Relaxed point defects in Bi2O3 (P-421c)

Each is one defect in a periodic cell, named by the atoms that it adds and removes. Nearby atoms may have rearranged, and its site needn't be the most stable one. Unless it was free, the lattice is the bulk crystal's, which may come from another functional.

Zr in place of one Bi atom (Bi23O36Zr, charge +1), loosely relaxed in r2SCAN:
60
Lattice="0 7.8511 5.6365 7.8511 0 5.6365 7.8511 7.8511 -5.6365" pbc="T T T"
O 9.121 9.57 -2.717
O 6.477 6.175 -2.514
O 11.712 7.982 -2.352
Bi 5.938 4.16 -1.444
Bi 9.818 7.734 -1.43
Bi 5.893 8.035 -1.354
Bi 9.758 11.553 -1.449
O 7.865 11.719 -0.504
O 10.305 5.69 -0.302
O 1.81 2.145 0.231
O 10.283 10.311 0.203
O 5.616 5.321 0.311
O 3.971 7.825 0.48
O 11.894 7.88 0.453
Bi 3.973 1.834 1.427
Bi 7.647 5.818 1.435
Bi 3.724 5.936 1.442
Bi 11.559 5.99 1.395
Bi 4.188 9.722 1.422
Bi 8.172 9.873 1.414
Bi 7.666 13.666 1.377
Bi 12.161 9.683 1.515
Bi 11.545 13.776 1.474
O 7.953 11.779 2.327
O 7.923 3.922 2.386
O 6.012 1.581 2.486
O 1.655 6.431 2.487
O 9.548 6.51 2.509
O 6.246 9.203 2.469
O 14.232 9.167 2.5
O 9.501 14.348 2.504
O 6.462 6.134 3.2
O 9.337 9.522 3.163
O 3.899 7.868 3.293
O 11.865 7.894 3.293
Bi 5.811 0.229 4.166
Bi 9.687 3.547 4.189
Bi 6.002 4.14 4.245
Bi 9.733 11.568 4.24
Bi 13.822 11.984 4.196
Bi 2.014 7.596 4.27
Bi 9.977 7.606 4.282
Bi 5.76 8.116 4.273
O 7.891 4.012 5.224
O 5.036 10.134 5.223
O 13.124 10.108 5.248
O 7.817 11.711 5.169
O 10.457 5.495 5.315
O 2.492 5.523 5.385
O 5.982 2.25 5.753
O 13.44 13.149 5.914
O 5.571 5.326 5.96
O 10.083 10.41 6.028
O 3.932 7.791 6.123
Zr 7.893 2.326 7.024
Bi 7.613 5.946 6.958
Bi 8.02 9.914 6.975
O 7.79 4.067 7.932
O 6.363 6.286 8.665
O 9.062 9.425 8.771

Zr in place of one Bi atom (Bi23O36Zr, charge -1), loosely relaxed in r2SCAN:
60
Lattice="0 7.8511 5.6365 7.8511 0 5.6365 7.8511 7.8511 -5.6365" pbc="T T T"
O 9.409 9.419 -2.71
O 6.475 6.188 -2.485
O 11.802 7.737 -2.317
Bi 5.946 8.134 -1.59
Bi 5.923 4.076 -1.41
Bi 9.908 7.548 -1.368
Bi 9.772 11.698 -1.358
O 7.864 11.975 -0.416
O 5.399 10.237 -0.315
O 10.334 5.535 -0.208
O 2.065 2.224 0.264
O 5.591 5.266 0.335
O 10.026 10.494 0.44
O 4.059 7.82 0.458
O 11.586 7.906 0.463
Bi 7.689 5.813 1.388
Bi 4.135 9.74 1.378
Bi 11.871 9.806 1.36
Bi 7.946 9.892 1.389
Bi 7.704 13.695 1.403
Bi 4.066 1.864 1.526
Zr 0.338 2.281 1.541
Bi 3.789 5.976 1.512
Bi 11.535 6.04 1.512
Bi 11.724 13.788 1.454
O 14.376 9.091 2.111
O 7.799 11.782 2.342
O 7.901 3.986 2.466
O 6.1 1.505 2.574
O 9.536 6.486 2.587
O 6.144 9.389 2.619
O 9.611 14.088 2.604
O 1.699 6.372 2.697
O 6.367 6.29 2.987
O 9.182 9.487 3.088
O 11.883 7.959 3.205
O 3.89 7.915 3.307
Bi 5.968 4.137 4.126
Bi 9.698 11.533 4.136
Bi 9.581 3.618 4.219
Bi 13.86 12.167 4.193
Bi 5.807 0.265 4.288
Bi 2.046 7.711 4.334
Bi 5.803 8.036 4.32
Bi 9.928 7.753 4.356
O 4.924 2.359 5.123
O 7.84 11.733 5.135
O 7.7 3.427 5.255
O 2.571 5.601 5.403
O 5.286 10.127 5.431
O 10.17 5.511 5.598
O 10.103 10.116 5.733
O 5.657 5.517 5.751
O 13.445 13.438 5.856
O 3.958 7.838 6.175
Bi 7.84 6.061 6.977
Bi 7.989 9.785 6.953
O 7.956 3.967 8.123
O 6.49 6.351 8.694
O 9.263 9.476 8.695

Zr in place of one Bi atom (Bi23O36Zr, charge +1), loosely relaxed in HSE06:
60
Lattice="0 7.8511 5.6365 7.8511 0 5.6365 7.8511 7.8511 -5.6365" pbc="T T T"
O 9.109 9.574 -2.712
O 6.483 6.168 -2.495
O 11.71 7.988 -2.351
Bi 9.819 7.731 -1.459
Bi 5.943 4.168 -1.412
Bi 5.893 8.046 -1.374
Bi 9.75 11.538 -1.423
O 7.863 11.717 -0.505
O 10.308 5.695 -0.326
O 1.792 2.158 0.248
O 10.285 10.325 0.223
O 5.615 5.312 0.331
O 3.973 7.83 0.481
O 11.902 7.881 0.456
Bi 3.985 1.834 1.41
Bi 3.705 5.946 1.417
Bi 11.54 6.002 1.363
Bi 4.203 9.717 1.403
Bi 8.182 9.877 1.435
Bi 7.647 13.652 1.399
Bi 11.53 13.781 1.445
Bi 7.634 5.811 1.462
Bi 12.185 9.682 1.487
O 7.948 11.776 2.327
O 7.923 3.917 2.382
O 6.01 1.558 2.462
O 1.654 6.445 2.471
O 9.548 6.519 2.494
O 6.247 9.193 2.457
O 14.233 9.154 2.487
O 9.497 14.359 2.484
O 6.468 6.126 3.218
O 9.325 9.52 3.178
O 3.905 7.868 3.296
O 11.869 7.894 3.294
Bi 5.804 0.238 4.144
Bi 9.686 3.536 4.209
Bi 2.024 7.588 4.236
Bi 13.828 11.991 4.221
Bi 6.006 4.148 4.279
Bi 9.984 7.594 4.26
Bi 5.759 8.129 4.258
Bi 9.727 11.559 4.256
O 7.894 4.007 5.222
O 5.037 10.13 5.217
O 13.123 10.108 5.238
O 7.819 11.708 5.168
O 10.461 5.498 5.303
O 2.499 5.527 5.362
O 5.98 2.249 5.741
O 13.435 13.131 5.933
O 5.572 5.321 5.975
O 10.087 10.423 6.037
O 3.929 7.795 6.127
Zr 7.896 2.334 7.047
Bi 7.596 5.939 6.985
Bi 8.039 9.914 6.988
O 7.791 4.067 7.931
O 6.373 6.287 8.687
O 9.067 9.432 8.778

Zr in place of one Bi atom (Bi23O36Zr, atomic moments summing to 0.6 μB), loosely relaxed in HSE06:
60
Lattice="0 7.8511 5.6365 7.8511 0 5.6365 7.8511 7.8511 -5.6365" pbc="T T T"
O 9.124 9.545 -2.731
O 6.453 6.182 -2.53
O 11.722 7.971 -2.361
Bi 5.94 4.161 -1.447
Bi 9.804 7.743 -1.449
Bi 9.763 11.539 -1.42
Bi 5.893 8.02 -1.346
O 7.869 11.709 -0.509
O 10.285 5.671 -0.283
O 5.322 10.105 -0.335
O 1.787 2.178 0.234
O 10.29 10.283 0.194
O 5.601 5.361 0.27
O 3.969 7.833 0.491
O 11.962 7.857 0.455
Bi 4.002 1.824 1.431
Bi 7.655 5.825 1.431
Bi 3.718 5.935 1.403
Bi 11.552 5.989 1.388
Bi 4.181 9.722 1.431
Bi 8.144 9.862 1.42
Bi 7.648 13.658 1.386
Bi 12.186 9.667 1.506
Bi 11.536 13.784 1.46
O 7.918 11.784 2.326
O 7.94 3.91 2.392
O 6.028 1.541 2.457
O 1.653 6.439 2.478
O 9.528 6.523 2.505
O 6.232 9.227 2.499
O 14.234 9.199 2.529
O 9.481 14.331 2.509
O 6.459 6.139 3.188
O 9.301 9.519 3.171
O 3.905 7.859 3.308
O 11.847 7.922 3.286
Bi 5.81 0.221 4.151
Bi 9.677 3.561 4.195
Bi 2.014 7.597 4.239
Bi 9.721 11.579 4.235
Bi 13.818 11.953 4.23
Bi 6.011 4.167 4.262
Bi 9.965 7.627 4.255
Bi 5.758 8.119 4.276
O 7.886 4.048 5.219
O 5.061 10.133 5.243
O 7.811 11.706 5.167
O 10.44 5.489 5.312
O 2.496 5.505 5.381
O 5.995 2.265 5.762
O 5.561 5.358 5.948
O 13.419 13.104 5.939
O 10.101 10.411 5.997
O 3.912 7.799 6.123
Zr 7.897 2.333 7.045
Bi 7.609 5.938 6.983
Bi 8.053 9.921 6.969
O 7.806 4.068 7.933
O 6.368 6.277 8.682
O 9.127 9.419 8.738

Zr in place of one Bi atom (Bi23O36Zr, charge -1), loosely relaxed in HSE06:
60
Lattice="0 7.8511 5.6365 7.8511 0 5.6365 7.8511 7.8511 -5.6365" pbc="T T T"
O 9.316 9.35 -2.646
O 6.466 6.227 -2.526
O 11.798 7.724 -2.291
Bi 5.969 8.154 -1.622
Bi 5.938 4.142 -1.369
Bi 9.903 7.515 -1.396
Bi 9.745 11.644 -1.368
O 7.877 11.945 -0.416
O 10.412 5.471 -0.223
O 2.012 2.195 0.336
O 5.632 5.332 0.35
O 10.003 10.41 0.392
O 4.088 7.855 0.475
O 11.656 7.885 0.477
Bi 4.139 9.796 1.282
Bi 11.865 9.797 1.323
Bi 3.8 5.997 1.441
Bi 11.597 6.001 1.449
Bi 7.941 9.898 1.395
Bi 7.701 13.682 1.387
Bi 11.715 13.783 1.437
Bi 4.02 1.867 1.495
Bi 7.743 5.801 1.467
Zr 0.297 2.271 1.577
O 14.293 9.096 2.095
O 7.777 11.786 2.311
O 9.632 6.511 2.512
O 6.056 1.465 2.55
O 6.1 9.407 2.572
O 9.613 14.09 2.583
O 7.906 4.088 2.66
O 1.741 6.356 2.696
O 6.472 6.374 3.066
O 9.131 9.472 3.087
O 11.888 7.953 3.261
O 3.886 7.915 3.354
Bi 13.917 12.192 4.143
Bi 9.51 3.529 4.21
Bi 5.989 4.193 4.188
Bi 9.684 11.487 4.169
Bi 5.785 0.287 4.296
Bi 10.014 7.689 4.291
Bi 5.779 8.113 4.255
Bi 2.063 7.644 4.362
O 4.905 2.399 5.118
O 7.85 11.818 5.114
O 13.205 10.265 5.234
O 7.665 3.363 5.284
O 2.572 5.553 5.406
O 5.161 10.192 5.402
O 10.322 5.61 5.46
O 10.094 10.064 5.721
O 5.647 5.574 5.77
O 13.502 13.438 5.825
O 3.903 7.835 6.193
Bi 7.853 6.227 7.019
Bi 7.946 9.593 7.003
O 7.934 3.885 8.208
O 6.566 6.391 8.745
O 9.184 9.434 8.759

W in place of one Bi atom (Bi23O36W, charge +3), loosely relaxed in r2SCAN:
60
Lattice="0 7.8511 5.6365 7.8511 0 5.6365 7.8511 7.8511 -5.6365" pbc="T T T"
O 9.33 9.587 -2.945
O 6.322 6.227 -2.61
O 11.761 7.736 -2.313
Bi 5.962 4.058 -1.522
Bi 9.917 7.538 -1.276
Bi 13.659 8.018 -1.339
Bi 9.815 11.766 -1.245
Bi 5.639 7.606 -1.025
O 7.853 11.799 -0.481
O 10.239 5.664 -0.179
O 5.446 5.654 -0.007
O 5.478 10.154 -0.036
O 2.132 2.391 0.197
O 3.858 7.855 0.549
O 11.626 7.883 0.525
O 10.108 10.593 0.538
O 15.165 8.948 0.914
W 0.616 2.375 1.267
Bi 11.934 9.834 1.279
Bi 7.919 9.92 1.425
Bi 7.685 13.761 1.408
Bi 3.616 5.934 1.493
Bi 7.76 5.859 1.46
Bi 11.619 5.995 1.51
Bi 4.084 9.77 1.533
Bi 4.28 1.804 1.584
Bi 11.621 13.825 1.564
O 7.949 3.932 2.351
O 7.744 11.812 2.362
O 1.64 6.332 2.671
O 9.516 6.288 2.692
O 6.162 9.379 2.697
O 9.514 14.13 2.687
O 9.23 9.517 3.131
O 6.54 6.212 3.17
O 3.939 7.782 3.334
O 11.767 7.719 3.387
Bi 9.668 3.817 4.036
Bi 9.671 11.6 4.144
Bi 5.976 4.133 4.185
Bi 2.047 7.72 4.303
Bi 9.839 7.694 4.315
Bi 5.795 8.057 4.343
Bi 13.755 11.953 4.323
O 4.89 2.297 5.008
O 7.856 3.652 5.167
O 7.801 11.795 5.175
O 5.341 10.152 5.435
O 10.106 5.542 5.53
O 2.457 5.659 5.479
O 10.135 10.444 5.915
O 13.416 13.347 5.86
O 5.603 5.248 5.958
O 3.962 7.83 6.182
Bi 8.135 9.917 6.933
Bi 7.597 5.903 7.04
O 7.784 3.859 7.794
O 6.213 9.159 8.125
O 9.382 9.536 8.644
O 6.376 6.143 8.738

W in place of one Bi atom (Bi23O36W, charge +1), loosely relaxed in r2SCAN:
60
Lattice="0 7.8511 5.6365 7.8511 0 5.6365 7.8511 7.8511 -5.6365" pbc="T T T"
O 9.39 9.632 -2.977
O 6.319 6.23 -2.551
O 11.731 7.796 -2.276
Bi 5.907 8.297 -1.584
Bi 5.88 4.158 -1.362
Bi 9.884 7.55 -1.256
Bi 13.615 8.043 -1.25
Bi 9.792 11.742 -1.203
O 7.797 11.769 -0.517
O 10.296 5.683 -0.217
O 2.231 2.49 0.178
O 5.541 5.209 0.491
O 3.648 7.838 0.603
O 11.618 7.896 0.564
O 10.099 10.548 0.55
O 15.462 8.858 0.685
W 0.715 2.395 1.191
Bi 7.548 5.837 1.387
Bi 7.632 13.712 1.449
Bi 3.642 5.944 1.547
Bi 11.605 5.995 1.514
Bi 4.033 9.715 1.521
Bi 11.97 9.783 1.499
Bi 7.949 9.878 1.459
Bi 4.298 1.834 1.573
Bi 11.6 13.835 1.584
O 7.884 3.912 2.331
O 7.697 11.767 2.387
O 6.193 1.366 2.59
O 6.108 9.22 2.569
O 1.542 6.285 2.741
O 9.486 14.149 2.7
O 9.492 6.136 2.804
O 6.435 6.137 3.184
O 9.113 9.498 3.219
O 3.906 7.769 3.37
O 11.727 7.876 3.352
Bi 9.656 3.957 3.898
Bi 9.644 11.58 4.137
Bi 5.962 4.069 4.235
Bi 13.719 11.967 4.244
Bi 1.988 7.733 4.287
Bi 5.802 8.017 4.31
Bi 9.898 7.616 4.405
O 7.906 3.688 5.127
O 5.051 2.246 5.232
O 7.802 11.87 5.175
O 5.436 10.092 5.44
O 13.069 10.158 5.422
O 10.245 5.514 5.468
O 2.421 5.66 5.518
O 10.068 10.481 5.947
O 13.386 13.321 5.853
O 5.58 5.227 5.98
O 3.998 7.837 6.215
Bi 8.09 9.897 6.919
Bi 7.573 5.886 7.057
O 7.773 3.841 7.736
O 9.368 9.488 8.59
O 6.309 6.156 8.703

W in place of one Bi atom (Bi23O36W, charge +2, atomic moments summing to 0.7 μB), loosely relaxed in r2SCAN:
60
Lattice="0 7.8511 5.6365 7.8511 0 5.6365 7.8511 7.8511 -5.6365" pbc="T T T"
O 9.374 9.599 -2.984
O 6.429 6.204 -2.407
O 11.724 7.786 -2.291
Bi 5.918 4.085 -1.412
Bi 9.868 7.548 -1.293
Bi 5.784 8.102 -1.299
Bi 13.605 8.05 -1.265
Bi 9.739 11.842 -1.293
O 7.796 11.87 -0.492
O 10.247 5.657 -0.23
O 5.389 10.174 -0.067
O 2.211 2.493 0.186
O 5.543 5.201 0.408
O 10.038 10.556 0.446
O 3.901 7.853 0.529
O 11.518 7.894 0.542
O 15.367 8.889 0.733
W 0.687 2.388 1.209
Bi 7.556 5.805 1.376
Bi 11.802 9.824 1.364
Bi 7.911 9.901 1.42
Bi 3.719 5.947 1.485
Bi 11.528 5.996 1.496
Bi 7.643 13.745 1.491
Bi 4.301 1.826 1.578
Bi 4.053 9.719 1.571
Bi 11.616 13.833 1.574
O 7.887 3.906 2.333
O 7.739 11.776 2.382
O 6.204 1.331 2.569
O 6.142 9.309 2.666
O 9.522 14.121 2.672
O 1.561 6.237 2.795
O 9.432 6.179 2.793
O 6.361 6.146 3.105
O 9.252 9.481 3.071
O 11.749 7.813 3.342
O 3.898 7.829 3.351
Bi 9.655 3.935 3.945
Bi 9.663 11.569 4.141
Bi 5.962 4.095 4.224
Bi 9.874 7.649 4.339
Bi 1.999 7.737 4.308
Bi 5.783 8.012 4.33
Bi 13.701 12.001 4.325
O 4.96 2.267 5.162
O 7.898 3.723 5.157
O 7.814 11.765 5.17
O 5.437 10.058 5.449
O 10.263 5.559 5.454
O 2.457 5.665 5.503
O 10.11 10.415 5.913
O 13.351 13.35 5.913
O 5.609 5.267 5.966
O 3.97 7.839 6.206
Bi 8.099 9.894 6.93
Bi 7.588 5.891 7.092
O 7.764 3.823 7.775
O 9.382 9.505 8.606
O 6.331 6.149 8.751

W in place of one Bi atom (Bi23O36W, charge +3), loosely relaxed in HSE06:
60
Lattice="0 7.8511 5.6365 7.8511 0 5.6365 7.8511 7.8511 -5.6365" pbc="T T T"
O 9.323 9.606 -2.934
O 6.355 6.215 -2.582
O 11.759 7.724 -2.306
Bi 5.966 4.059 -1.512
Bi 9.916 7.519 -1.293
Bi 9.808 11.746 -1.222
Bi 5.64 7.59 -1.026
O 7.86 11.8 -0.469
O 10.27 5.664 -0.213
O 5.442 10.184 -0.057
O 5.42 5.653 -0.036
O 2.123 2.41 0.193
O 11.613 7.885 0.527
O 10.127 10.586 0.545
O 3.88 7.852 0.553
O 15.167 8.988 0.924
W 0.624 2.402 1.283
Bi 11.946 9.82 1.27
Bi 7.678 13.743 1.433
Bi 3.581 5.938 1.466
Bi 7.747 5.862 1.5
Bi 11.612 5.999 1.481
Bi 4.107 9.767 1.513
Bi 7.938 9.915 1.451
Bi 4.28 1.8 1.563
Bi 11.598 13.827 1.551
O 7.96 3.934 2.353
O 7.747 11.8 2.37
O 1.644 6.381 2.625
O 9.502 6.331 2.656
O 6.164 9.34 2.662
O 9.521 14.137 2.66
O 6.537 6.205 3.19
O 9.215 9.513 3.152
O 3.94 7.79 3.342
O 11.774 7.702 3.396
Bi 9.658 3.789 4.041
Bi 5.974 4.134 4.228
Bi 9.661 11.575 4.17
Bi 5.796 0.179 4.281
Bi 2.051 7.712 4.274
Bi 9.856 7.674 4.296
Bi 5.789 8.064 4.325
Bi 13.775 11.965 4.345
O 4.912 2.296 5.024
O 7.854 3.638 5.159
O 7.795 11.779 5.174
O 5.328 10.154 5.422
O 10.122 5.55 5.489
O 2.47 5.652 5.455
O 10.121 10.444 5.939
O 13.411 13.339 5.879
O 5.603 5.23 5.983
O 3.975 7.823 6.191
Bi 8.143 9.924 6.945
Bi 7.574 5.911 7.057
O 7.799 3.895 7.795
O 6.189 9.152 8.114
O 9.349 9.533 8.661
O 6.409 6.165 8.764

W in place of one Bi atom (Bi23O36W, charge +2, atomic moments summing to 0.7 μB), loosely relaxed in HSE06:
60
Lattice="0 7.8511 5.6365 7.8511 0 5.6365 7.8511 7.8511 -5.6365" pbc="T T T"
O 9.345 9.605 -2.978
O 6.446 6.208 -2.387
O 11.72 7.773 -2.284
Bi 5.92 4.098 -1.375
Bi 9.87 7.532 -1.306
Bi 5.782 8.111 -1.344
Bi 13.596 8.06 -1.29
Bi 9.738 11.83 -1.276
O 7.804 11.861 -0.492
O 10.261 5.663 -0.249
O 5.371 10.168 -0.103
O 2.194 2.519 0.189
O 5.548 5.186 0.442
O 3.875 7.845 0.54
O 11.513 7.898 0.542
O 10.055 10.571 0.461
O 15.366 8.931 0.73
W 0.688 2.409 1.219
Bi 11.813 9.823 1.339
Bi 7.543 5.801 1.406
Bi 3.698 5.944 1.466
Bi 11.519 5.998 1.473
Bi 4.08 9.708 1.542
Bi 7.929 9.902 1.452
Bi 7.637 13.729 1.519
Bi 4.301 1.815 1.558
Bi 11.599 13.836 1.561
O 7.902 3.905 2.332
O 7.74 11.772 2.391
O 6.186 1.317 2.549
O 6.148 9.282 2.639
O 9.522 14.135 2.651
O 9.443 6.189 2.778
O 1.554 6.267 2.771
O 6.379 6.144 3.13
O 9.24 9.484 3.099
O 11.751 7.804 3.344
O 3.909 7.825 3.356
Bi 9.647 3.928 3.95
Bi 9.658 11.55 4.163
Bi 5.963 4.111 4.252
Bi 9.887 7.627 4.326
Bi 2.013 7.731 4.28
Bi 5.781 8.027 4.318
Bi 13.719 12.012 4.34
O 7.894 3.726 5.144
O 4.968 2.264 5.157
O 7.816 11.759 5.173
O 10.28 5.555 5.428
O 5.409 10.057 5.43
O 2.464 5.659 5.487
O 10.104 10.428 5.933
O 13.35 13.331 5.931
O 5.602 5.25 5.985
O 3.98 7.829 6.214
Bi 8.121 9.895 6.944
Bi 7.574 5.893 7.115
O 7.761 3.845 7.764
O 9.364 9.502 8.618
O 6.341 6.153 8.767

W in place of one Bi atom (Bi23O36W, charge +1), loosely relaxed in HSE06:
60
Lattice="0 7.8511 5.6365 7.8511 0 5.6365 7.8511 7.8511 -5.6365" pbc="T T T"
O 9.358 9.624 -2.981
O 6.336 6.228 -2.532
O 11.729 7.787 -2.267
Bi 5.895 8.3 -1.604
Bi 5.886 4.167 -1.339
Bi 9.889 7.531 -1.273
Bi 13.606 8.057 -1.266
Bi 9.789 11.727 -1.174
O 7.8 11.759 -0.517
O 10.305 5.684 -0.227
O 2.224 2.523 0.186
O 5.542 5.208 0.498
O 3.648 7.839 0.605
O 11.625 7.897 0.574
O 10.104 10.554 0.566
O 15.469 8.884 0.656
W 0.714 2.404 1.194
Bi 7.531 5.825 1.411
Bi 3.627 5.95 1.528
Bi 11.593 6 1.492
Bi 4.056 9.709 1.493
Bi 11.981 9.775 1.492
Bi 7.965 9.878 1.479
Bi 7.619 13.699 1.472
Bi 4.308 1.822 1.554
Bi 11.583 13.838 1.57
O 7.888 3.909 2.329
O 7.702 11.761 2.384
O 6.113 9.205 2.549
O 6.183 1.345 2.575
O 1.546 6.32 2.712
O 9.487 14.156 2.684
O 9.49 6.136 2.8
O 6.432 6.135 3.194
O 9.105 9.502 3.236
O 3.91 7.773 3.372
O 11.722 7.868 3.358
Bi 9.648 3.958 3.908
Bi 9.635 11.561 4.159
Bi 5.958 4.083 4.264
Bi 1.998 7.73 4.264
Bi 5.796 8.031 4.29
Bi 13.731 11.973 4.262
Bi 9.903 7.597 4.386
O 7.905 3.711 5.121
O 5.054 2.249 5.243
O 7.801 11.861 5.173
O 10.267 5.522 5.445
O 5.416 10.089 5.422
O 13.064 10.16 5.402
O 2.432 5.652 5.503
O 13.38 13.295 5.875
O 5.577 5.221 5.996
O 10.065 10.489 5.962
O 4.003 7.83 6.222
Bi 8.11 9.9 6.941
Bi 7.561 5.889 7.078
O 7.78 3.853 7.721
O 9.357 9.492 8.605
O 6.333 6.156 8.728

Ge in place of one Bi atom (Bi23GeO36, charge +1), loosely relaxed in r2SCAN:
60
Lattice="0 7.8511 5.6365 7.8511 0 5.6365 7.8511 7.8511 -5.6365" pbc="T T T"
Ge 8.174 10.007 -3.73
O 6.413 6.189 -2.565
O 11.784 7.84 -2.343
O 9.121 9.518 -2.307
Bi 5.959 4.15 -1.458
Bi 5.953 8.093 -1.501
Bi 9.828 11.601 -1.293
Bi 9.971 7.524 -1.24
O 7.891 11.823 -0.468
O 5.369 10.146 -0.372
O 10.483 5.536 -0.265
O 5.692 5.342 0.302
O 4.124 7.8 0.409
O 11.864 7.874 0.444
O 1.443 2.035 0.502
O 10.149 10.47 0.509
Bi 12.1 9.816 1.287
Bi 7.744 5.837 1.379
Bi 3.779 5.929 1.394
Bi 4.182 9.717 1.359
Bi 8.048 9.895 1.422
Bi 7.737 13.703 1.376
Bi 4.058 1.82 1.51
Bi 11.694 5.992 1.467
Bi 11.599 13.823 1.531
O 14.475 9.099 2.077
O 8 3.942 2.346
O 7.902 11.799 2.343
O 6.036 1.466 2.353
O 1.699 6.318 2.52
O 9.643 6.511 2.463
O 6.162 9.413 2.59
O 9.543 14.213 2.668
O 6.587 6.325 3.112
O 11.91 7.965 3.226
O 9.165 9.468 3.197
O 3.908 7.832 3.277
Bi 5.881 4.33 4.086
Bi 9.732 11.506 4.145
Bi 5.849 0.324 4.185
Bi 2.01 7.555 4.243
Bi 10.012 7.625 4.232
Bi 13.864 12.089 4.188
Bi 5.744 8.166 4.288
Bi 9.496 3.45 4.364
O 5.024 2.36 4.998
O 7.667 4.045 5.138
O 7.858 11.729 5.142
O 4.982 10.178 5.271
O 10.389 5.461 5.359
O 2.439 5.576 5.5
O 5.524 5.42 5.873
O 10.095 10.27 5.892
O 13.531 13.288 5.893
O 3.875 7.831 6.14
Bi 8.069 9.931 6.923
Bi 7.675 5.777 6.952
O 7.848 3.882 7.963
O 6.471 6.244 8.682
O 9.021 9.398 8.771

Ge in place of one Bi atom (Bi23GeO36, atomic moments summing to 0.7 μB), loosely relaxed in r2SCAN:
60
Lattice="0 7.8511 5.6365 7.8511 0 5.6365 7.8511 7.8511 -5.6365" pbc="T T T"
O 6.434 6.185 -2.585
O 9.152 9.477 -2.474
O 11.781 7.821 -2.337
Bi 5.949 4.161 -1.49
Bi 5.927 8.097 -1.482
Bi 9.783 11.561 -1.397
Bi 9.929 7.562 -1.312
O 7.876 11.799 -0.51
O 10.413 5.554 -0.267
O 5.353 10.119 -0.33
O 5.642 5.376 0.249
O 10.118 10.388 0.383
O 1.85 2.325 0.472
O 3.964 7.828 0.481
O 11.821 7.854 0.465
Bi 7.697 5.824 1.342
Bi 12.068 9.783 1.325
Bi 7.702 13.681 1.342
Bi 3.772 5.944 1.441
Bi 4.151 9.738 1.394
Bi 8.052 9.874 1.39
Bi 4.052 1.845 1.492
Bi 11.638 5.972 1.456
Bi 11.603 13.801 1.492
Ge 0.303 2.074 1.706
O 7.882 3.928 2.293
O 14.278 9.2 2.309
O 7.869 11.778 2.3
O 6.093 1.395 2.382
O 9.59 6.452 2.498
O 1.699 6.281 2.592
O 6.159 9.363 2.578
O 9.537 14.177 2.63
O 6.497 6.297 3.059
O 9.2 9.474 3.151
O 3.898 7.835 3.32
O 11.856 7.891 3.279
Bi 5.929 4.272 4.097
Bi 9.727 11.534 4.142
Bi 5.846 0.28 4.202
Bi 13.849 12.036 4.157
Bi 9.637 3.559 4.317
Bi 2.006 7.572 4.284
Bi 9.964 7.612 4.252
Bi 5.758 8.139 4.289
O 5.111 2.319 5.08
O 7.763 4.074 5.083
O 7.839 11.756 5.102
O 5.053 10.168 5.283
O 2.478 5.542 5.44
O 10.38 5.493 5.396
O 5.566 5.402 5.872
O 10.097 10.339 5.898
O 13.493 13.221 5.889
O 3.863 7.831 6.148
Bi 7.699 5.727 6.971
Bi 8.061 9.898 6.95
O 7.861 3.82 7.925
O 6.47 6.188 8.698
O 9.109 9.424 8.749
